Relaxed crystal structures

SrScZrN3 (P4/nmm), relaxed in r2SCAN:
{"group": "P4/nmm", "origin": 2, "cell": {"a": 3.349, "c": 14.979}, "sites": [["Sr", "2c", 0.25, 0.25, 0.0932], ["Sc", "2c", 0.25, 0.25, 0.7417], ["Zr", "2c", 0.25, 0.25, 0.4146], ["N", "2c", 0.25, 0.25, 0.2798], ["N", "2c", 0.25, 0.25, 0.5754], ["N", "2c", 0.25, 0.25, 0.8733]]}

SrScZrN3 (P21/m), relaxed in r2SCAN:
{"group": "P2_1/m", "cell": {"a": 5.738, "b": 3.311, "c": 8.535, "beta": 89.91}, "sites": [["Sr", "2e", 0.2467, 0.25, -0.0029], ["Zr", "2e", 0.4112, 0.75, 0.3396], ["Sc", "2e", 0.9188, 0.25, 0.3431], ["N", "2e", 0.0888, 0.75, 0.2097], ["N", "2e", 0.5777, 0.25, 0.2091], ["N", "2e", 0.2538, 0.25, 0.498]]}

SrScZrN3 (I4mm), relaxed in r2SCAN:
{"group": "I4mm", "cell": {"a": 4.072, "c": 11.16}, "sites": [["Sr", "2a", 0, 0, -0.025], ["Sc", "2a", 0, 0, 0.2955], ["Zr", "2a", 0, 0, 0.6679], ["N", "2a", 0, 0, 0.4842], ["N", "4b", 0, 0.5, 0.2333]]}

SrScZrN3 (Imm2), relaxed in r2SCAN:
{"group": "Imm2", "cell": {"a": 3.705, "b": 4.363, "c": 11.177}, "sites": [["Sr", "2a", 0, 0, 0], ["Sc", "2a", 0, 0, 0.3176], ["Zr", "2a", 0, 0, 0.6889], ["N", "2a", 0, 0, 0.5057], ["N", "2b", 0, 0.5, 0.2877], ["N", "2b", 0, 0.5, 0.7192]]}

SrScZrN3 (Pmmn), relaxed in r2SCAN:
{"group": "Pmmn", "origin": 2, "cell": {"a": 3.5, "b": 4.381, "c": 11.491}, "sites": [["Sr", "2a", 0.25, 0.25, 0.3944], ["Sc", "2a", 0.25, 0.25, 0.0742], ["Zr", "2a", 0.25, 0.25, 0.7922], ["N", "2a", 0.25, 0.25, 0.6193], ["N", "2b", 0.25, 0.75, 0.0857], ["N", "2b", 0.25, 0.75, 0.8164]]}

SrScZrN3 (P21/m), relaxed in r2SCAN:
{"group": "P2_1/m", "cell": {"a": 5.733, "b": 3.311, "c": 51.113, "beta": 89.99}, "sites": [["Zr", "2e", 0.25, 0.25, 0], ["N", "2e", 0.0833, 0.75, 0.0235], ["N", "2e", 0.5833, 0.25, 0.0235], ["Sr", "2e", 0.4167, 0.75, 0.0583], ["Sr", "2e", 0.9167, 0.25, 0.0583], ["N", "2e", 0.25, 0.25, 0.0931], ["N", "2e", 0.7499, 0.75, 0.0932], ["Zr", "2e", 0.0833, 0.75, 0.1166], ["Zr", "2e", 0.5833, 0.25, 0.1166], ["N", "2e", 0.4166, 0.75, 0.1401], ["N", "2e", 0.9167, 0.25, 0.1401], ["Sr", "2e", 0.2501, 0.25, 0.175], ["Sr", "2e", 0.7498, 0.75, 0.1749], ["N", "2e", 0.0828, 0.75, 0.2098], ["N", "2e", 0.5838, 0.25, 0.2098], ["Zr", "2e", 0.4167, 0.75, 0.2334], ["Zr", "2e", 0.9164, 0.25, 0.2332], ["N", "2e", 0.2506, 0.25, 0.2567], ["N", "2e", 0.7492, 0.75, 0.2568], ["Sr", "2e", 0.0814, 0.75, 0.2914], ["Sr", "2e", 0.5849, 0.25, 0.2918], ["N", "2e", 0.4115, 0.75, 0.3266], ["N", "2e", 0.9231, 0.25, 0.3266], ["Zr", "2e", 0.2468, 0.25, 0.3484], ["Sc", "2e", 0.7511, 0.75, 0.3488], ["N", "2e", 0.0863, 0.75, 0.375], ["N", "2e", 0.5812, 0.25, 0.3754], ["Sc", "2e", 0.4192, 0.75, 0.4], ["Sc", "2e", 0.914, 0.25, 0.4001], ["N", "2e", 0.2491, 0.25, 0.4252], ["N", "2e", 0.7513, 0.75, 0.4249], ["Sc", "2e", 0.0844, 0.75, 0.4499], ["Sc", "2e", 0.5824, 0.25, 0.4502], ["N", "2e", 0.4177, 0.75, 0.4749], ["N", "2e", 0.9158, 0.25, 0.4751], ["Sc", "2e", 0.2491, 0.25, 0.5001]]}

SrScZrN3 (C2/c), relaxed in r2SCAN:
{"group": "C2/c", "cell": {"a": 5.724, "b": 11.177, "c": 5.73, "beta": 99.49}, "sites": [["Sr", "4e", 0, 0.7475, 0.25], ["Zr", "4e", 0, 0.0643, 0.25], ["Sc", "4e", 0, 0.4355, 0.25], ["N", "4e", 0, 0.2477, 0.25], ["N", "8f", 0.2486, 0.0346, -0.001]]}

SrScZrN3 (Pmmn), relaxed in r2SCAN:
{"group": "Pmmn", "origin": 2, "cell": {"a": 3.303, "b": 17.081, "c": 5.718}, "sites": [["Sr", "2a", 0.25, 0.25, 0.2488], ["Sr", "2b", 0.25, 0.75, 0.2456], ["Sc", "4e", 0.25, -0.0788, 0.918], ["Zr", "4e", 0.25, 0.0801, 0.5886], ["N", "4e", 0.25, -0.0012, 0.2549], ["N", "4e", 0.25, 0.1449, 0.913], ["N", "4e", 0.25, -0.1459, 0.5782]]}

SrZrN2 (P-6m2), relaxed in r2SCAN:
{"group": "P-6m2", "cell": {"a": 3.299, "c": 6.117}, "sites": [["Zr", "1a", 0, 0, 0], ["Sr", "1f", "2/3", "1/3", 0.5], ["N", "2h", "1/3", "2/3", 0.2107]]}

SrScZrN3 (P63mc), relaxed in r2SCAN:
{"group": "P6_3mc", "cell": {"a": 3.307, "c": 17.08}, "sites": [["Sr", "2a", 0, 0, 0], ["Zr", "2b", "1/3", "2/3", 0.6763], ["Sc", "2b", "1/3", "2/3", 0.3358], ["N", "2b", "1/3", "2/3", 0.1088], ["N", "2a", 0, 0, 0.2491], ["N", "2b", "1/3", "2/3", 0.8991]]}

SrScZrN3 (P2/c), relaxed in r2SCAN:
{"group": "P2/c", "cell": {"a": 17.168, "b": 6.603, "c": 5.718, "beta": 96.36}, "sites": [["Sr", "4g", 0.3248, 0.124, 0.0232], ["Sr", "4g", 0.3257, 0.3742, 0.527], ["Sc", "2e", 0, 0.1226, 0.25], ["Sc", "2e", 0, 0.6267, 0.25], ["Sc", "4g", 0.1539, 0.1231, 0.6337], ["Zr", "2f", 0.5, 0.3747, 0.25], ["Zr", "2f", 0.5, 0.8753, 0.25], ["Zr", "4g", 0.155, 0.3711, 0.1373], ["N", "4g", 0.0743, 0.1272, 0.9438], ["N", "4g", 0.0749, 0.3762, 0.4391], ["N", "4g", 0.2203, 0.3789, 0.8276], ["N", "4g", 0.2208, 0.1292, 0.319], ["N", "4g", 0.4296, 0.125, 0.3929], ["N", "4g", 0.4295, 0.375, 0.8936]]}
